Relaxed surfaces of GaZr3 (Pmma)

Miller indices refer to the conventional cell with roughly a = 4.3 Å, b = 4.3 Å, c = 35.2 Å. A slab's termination, or an adsorbate's site, needn't be the most stable one. Unless it was free, the lattice is the bulk crystal's, which may come from another functional.

A (001) slab with H added as an adsorbate (16 Ga, 1 H and 48 Zr atoms), relaxed in r2SCAN with the first 56 atoms held:
65
Lattice="4.2941 4.3511 0 -4.2941 4.3511 0 0 0 48.2208" pbc="T T F"
Zr -2.147 3.263 6.308
Zr 2.147 3.263 6.308
Ga 0 1.088 6.495
Ga 0 5.439 6.495
Zr 0 3.263 8.496
Zr -2.147 5.439 8.507
Zr 2.147 5.439 8.507
Zr 0 7.614 8.496
Ga 0 1.088 10.717
Zr -2.147 3.263 10.735
Zr 2.147 3.263 10.735
Ga 0 5.439 10.717
Zr 0 3.263 12.89
Zr -2.147 5.439 12.887
Zr 2.147 5.439 12.887
Zr 0 7.614 12.89
Ga 0 1.088 15.077
Zr -2.147 3.263 15.081
Zr 2.147 3.263 15.081
Ga 0 5.439 15.077
Zr 0 3.263 17.257
Zr -2.147 5.439 17.259
Zr 2.147 5.439 17.259
Zr 0 7.614 17.257
Zr -2.147 3.263 19.436
Zr 2.147 3.263 19.436
Ga 0 1.088 19.468
Ga 0 5.439 19.468
Zr -2.147 5.439 21.65
Zr 2.147 5.439 21.65
Zr 0 3.263 21.667
Zr 0 7.614 21.667
Zr 0 1.088 24.054
Zr -2.147 3.263 24.071
Zr 2.147 3.263 24.071
Zr 0 5.439 24.054
Ga 0 3.263 26.252
Zr -2.147 5.439 26.285
Zr 2.147 5.439 26.285
Ga 0 7.614 26.252
Zr 0 1.088 28.464
Zr -2.147 3.263 28.462
Zr 2.147 3.263 28.462
Zr 0 5.439 28.464
Ga 0 3.263 30.644
Zr -2.147 5.439 30.639
Zr 2.147 5.439 30.639
Ga 0 7.614 30.644
Zr 0 1.088 32.83
Zr -2.147 3.263 32.833
Zr 2.147 3.263 32.833
Zr 0 5.439 32.83
Ga 0 3.263 35.004
Zr -2.147 5.439 34.986
Zr 2.147 5.439 34.986
Ga 0 7.614 35.004
Zr 0 5.411 37.13
Zr 0 1.123 37.217
Zr -2.162 3.25 37.224
Zr 2.162 3.25 37.224
Ga 0 7.724 39.177
Ga 0 3.256 39.262
Zr -1.856 5.461 39.519
Zr 1.856 5.461 39.519
H 0 6.238 40.358

A (001) slab with H added as an adsorbate (16 Ga, 1 H and 48 Zr atoms), relaxed in r2SCAN with the first 56 atoms held:
65
Lattice="4.2941 4.3511 0 -4.2941 4.3511 0 0 0 48.2208" pbc="T T F"
Zr -2.147 3.263 6.308
Zr 2.147 3.263 6.308
Ga 0 1.088 6.495
Ga 0 5.439 6.495
Zr 0 3.263 8.496
Zr -2.147 5.439 8.507
Zr 2.147 5.439 8.507
Zr 0 7.614 8.496
Ga 0 1.088 10.717
Zr -2.147 3.263 10.735
Zr 2.147 3.263 10.735
Ga 0 5.439 10.717
Zr 0 3.263 12.89
Zr -2.147 5.439 12.887
Zr 2.147 5.439 12.887
Zr 0 7.614 12.89
Ga 0 1.088 15.077
Zr -2.147 3.263 15.081
Zr 2.147 3.263 15.081
Ga 0 5.439 15.077
Zr 0 3.263 17.257
Zr -2.147 5.439 17.259
Zr 2.147 5.439 17.259
Zr 0 7.614 17.257
Zr -2.147 3.263 19.436
Zr 2.147 3.263 19.436
Ga 0 1.088 19.468
Ga 0 5.439 19.468
Zr -2.147 5.439 21.65
Zr 2.147 5.439 21.65
Zr 0 3.263 21.667
Zr 0 7.614 21.667
Zr 0 1.088 24.054
Zr -2.147 3.263 24.071
Zr 2.147 3.263 24.071
Zr 0 5.439 24.054
Ga 0 3.263 26.252
Zr -2.147 5.439 26.285
Zr 2.147 5.439 26.285
Ga 0 7.614 26.252
Zr 0 1.088 28.464
Zr -2.147 3.263 28.462
Zr 2.147 3.263 28.462
Zr 0 5.439 28.464
Ga 0 3.263 30.644
Zr -2.147 5.439 30.639
Zr 2.147 5.439 30.639
Ga 0 7.614 30.644
Zr 0 1.088 32.83
Zr -2.147 3.263 32.833
Zr 2.147 3.263 32.833
Zr 0 5.439 32.83
Ga 0 3.263 35.004
Zr -2.147 5.439 34.986
Zr 2.147 5.439 34.986
Ga 0 7.614 35.004
Zr 0.002 1.088 37.158
Zr -2.147 3.261 37.227
Zr 2.147 3.266 37.227
Zr -0.002 5.439 37.213
Ga 0 3.141 39.178
Ga 0 7.737 39.178
Zr -1.704 5.439 39.637
Zr 1.702 5.439 39.637
H -0.001 5.439 40.738

A (001) slab with H added as an adsorbate (16 Ga, 1 H and 48 Zr atoms), relaxed in r2SCAN with the first 56 atoms held:
65
Lattice="4.2941 4.3511 0 -4.2941 4.3511 0 0 0 48.2208" pbc="T T F"
Zr -2.147 3.263 6.308
Zr 2.147 3.263 6.308
Ga 0 1.088 6.495
Ga 0 5.439 6.495
Zr 0 3.263 8.496
Zr -2.147 5.439 8.507
Zr 2.147 5.439 8.507
Zr 0 7.614 8.496
Ga 0 1.088 10.717
Zr -2.147 3.263 10.735
Zr 2.147 3.263 10.735
Ga 0 5.439 10.717
Zr 0 3.263 12.89
Zr -2.147 5.439 12.887
Zr 2.147 5.439 12.887
Zr 0 7.614 12.89
Ga 0 1.088 15.077
Zr -2.147 3.263 15.081
Zr 2.147 3.263 15.081
Ga 0 5.439 15.077
Zr 0 3.263 17.257
Zr -2.147 5.439 17.259
Zr 2.147 5.439 17.259
Zr 0 7.614 17.257
Zr -2.147 3.263 19.436
Zr 2.147 3.263 19.436
Ga 0 1.088 19.468
Ga 0 5.439 19.468
Zr -2.147 5.439 21.65
Zr 2.147 5.439 21.65
Zr 0 3.263 21.667
Zr 0 7.614 21.667
Zr 0 1.088 24.054
Zr -2.147 3.263 24.071
Zr 2.147 3.263 24.071
Zr 0 5.439 24.054
Ga 0 3.263 26.252
Zr -2.147 5.439 26.285
Zr 2.147 5.439 26.285
Ga 0 7.614 26.252
Zr 0 1.088 28.464
Zr -2.147 3.263 28.462
Zr 2.147 3.263 28.462
Zr 0 5.439 28.464
Ga 0 3.263 30.644
Zr -2.147 5.439 30.639
Zr 2.147 5.439 30.639
Ga 0 7.614 30.644
Zr 0 1.088 32.83
Zr -2.147 3.263 32.833
Zr 2.147 3.263 32.833
Zr 0 5.439 32.83
Ga 0 3.263 35.004
Zr -2.147 5.439 34.986
Zr 2.147 5.439 34.986
Ga 0 7.614 35.004
Zr 0 5.439 37.126
Zr -2.147 3.265 37.231
Zr 2.147 3.265 37.231
Zr 0 1.089 37.317
Ga 0 3.453 39.235
Ga 0 7.426 39.232
H 0 1.092 39.43
Zr -2.194 5.441 39.456
Zr 2.194 5.441 39.456

A (001) slab with H added as an adsorbate (16 Ga, 1 H and 48 Zr atoms), relaxed in r2SCAN with the first 56 atoms held:
65
Lattice="4.2941 4.3511 0 -4.2941 4.3511 0 0 0 48.2208" pbc="T T F"
Zr -2.147 3.263 6.308
Zr 2.147 3.263 6.308
Ga 0 1.088 6.495
Ga 0 5.439 6.495
Zr 0 3.263 8.496
Zr -2.147 5.439 8.507
Zr 2.147 5.439 8.507
Zr 0 7.614 8.496
Ga 0 1.088 10.717
Zr -2.147 3.263 10.735
Zr 2.147 3.263 10.735
Ga 0 5.439 10.717
Zr 0 3.263 12.89
Zr -2.147 5.439 12.887
Zr 2.147 5.439 12.887
Zr 0 7.614 12.89
Ga 0 1.088 15.077
Zr -2.147 3.263 15.081
Zr 2.147 3.263 15.081
Ga 0 5.439 15.077
Zr 0 3.263 17.257
Zr -2.147 5.439 17.259
Zr 2.147 5.439 17.259
Zr 0 7.614 17.257
Zr -2.147 3.263 19.436
Zr 2.147 3.263 19.436
Ga 0 1.088 19.468
Ga 0 5.439 19.468
Zr -2.147 5.439 21.65
Zr 2.147 5.439 21.65
Zr 0 3.263 21.667
Zr 0 7.614 21.667
Zr 0 1.088 24.054
Zr -2.147 3.263 24.071
Zr 2.147 3.263 24.071
Zr 0 5.439 24.054
Ga 0 3.263 26.252
Zr -2.147 5.439 26.285
Zr 2.147 5.439 26.285
Ga 0 7.614 26.252
Zr 0 1.088 28.464
Zr -2.147 3.263 28.462
Zr 2.147 3.263 28.462
Zr 0 5.439 28.464
Ga 0 3.263 30.644
Zr -2.147 5.439 30.639
Zr 2.147 5.439 30.639
Ga 0 7.614 30.644
Zr 0 1.088 32.83
Zr -2.147 3.263 32.833
Zr 2.147 3.263 32.833
Zr 0 5.439 32.83
Ga 0 3.263 35.004
Zr -2.147 5.439 34.986
Zr 2.147 5.439 34.986
Ga 0 7.614 35.004
Zr 0 1.084 37.209
Zr -2.149 3.263 37.198
Zr 2.149 3.263 37.198
Zr 0 5.443 37.209
Ga 0 3.263 39.193
Ga 0 7.614 39.255
Zr -2.147 5.439 39.399
Zr 2.147 5.439 39.399
H 0 3.263 40.807

A (001) slab (16 Ga and 48 Zr atoms), relaxed in r2SCAN with the first 56 atoms held:
64
Lattice="4.2941 4.3511 0 -4.2941 4.3511 0 0 0 48.2208" pbc="T T F"
Zr -2.147 3.263 6.308
Zr 2.147 3.263 6.308
Ga 0 1.088 6.495
Ga 0 5.439 6.495
Zr 0 3.263 8.496
Zr -2.147 5.439 8.507
Zr 2.147 5.439 8.507
Zr 0 7.614 8.496
Ga 0 1.088 10.717
Zr -2.147 3.263 10.735
Zr 2.147 3.263 10.735
Ga 0 5.439 10.717
Zr 0 3.263 12.89
Zr -2.147 5.439 12.887
Zr 2.147 5.439 12.887
Zr 0 7.614 12.89
Ga 0 1.088 15.077
Zr -2.147 3.263 15.081
Zr 2.147 3.263 15.081
Ga 0 5.439 15.077
Zr 0 3.263 17.257
Zr -2.147 5.439 17.259
Zr 2.147 5.439 17.259
Zr 0 7.614 17.257
Zr -2.147 3.263 19.436
Zr 2.147 3.263 19.436
Ga 0 1.088 19.468
Ga 0 5.439 19.468
Zr -2.147 5.439 21.65
Zr 2.147 5.439 21.65
Zr 0 3.263 21.667
Zr 0 7.614 21.667
Zr 0 1.088 24.054
Zr -2.147 3.263 24.071
Zr 2.147 3.263 24.071
Zr 0 5.439 24.054
Ga 0 3.263 26.252
Zr -2.147 5.439 26.285
Zr 2.147 5.439 26.285
Ga 0 7.614 26.252
Zr 0 1.088 28.464
Zr -2.147 3.263 28.462
Zr 2.147 3.263 28.462
Zr 0 5.439 28.464
Ga 0 3.263 30.644
Zr -2.147 5.439 30.639
Zr 2.147 5.439 30.639
Ga 0 7.614 30.644
Zr 0 1.088 32.83
Zr -2.147 3.263 32.833
Zr 2.147 3.263 32.833
Zr 0 5.439 32.83
Ga 0 3.263 35.004
Zr -2.147 5.439 34.986
Zr 2.147 5.439 34.986
Ga 0 7.614 35.004
Zr 0.005 1.088 37.225
Zr -2.147 3.258 37.211
Zr 2.147 3.268 37.211
Zr -0.005 5.439 37.223
Ga -0.001 3.263 39.227
Ga -0.001 7.615 39.227
Zr -2.148 5.439 39.416
Zr 2.146 5.439 39.416
